Relaxed structures from a DFT study of gaseous RuCl2; name: ruthenium dichloride

They can include metastable forms and fragments. An ion may have rearranged or come apart. Learned potentials proposed many of the starting structures.

The neutral form of RuCl2 (2 Cl and 1 Ru atoms, quintet), relaxed in ωB97X-D3(BJ):
3
pbc="F F F"
Ru 0 0 0
Cl 2.056 -0.325 0.815
Cl -2.056 0.325 -0.815

The cation of RuCl2 (2 Cl and 1 Ru atoms, charge +1, quartet), relaxed in ωB97X-D3(BJ):
3
pbc="F F F"
Ru 0.304 0.01 -0.753
Cl 1.429 -0.231 1.011
Cl -1.733 0.221 -0.258

The anion of RuCl2 (2 Cl and 1 Ru atoms, charge -1, quartet), relaxed in ωB97X-D3(BJ):
3
pbc="F F F"
Ru 0 -0.002 -0.001
Cl 1.975 0.932 -0.758
Cl -1.975 -0.93 0.759
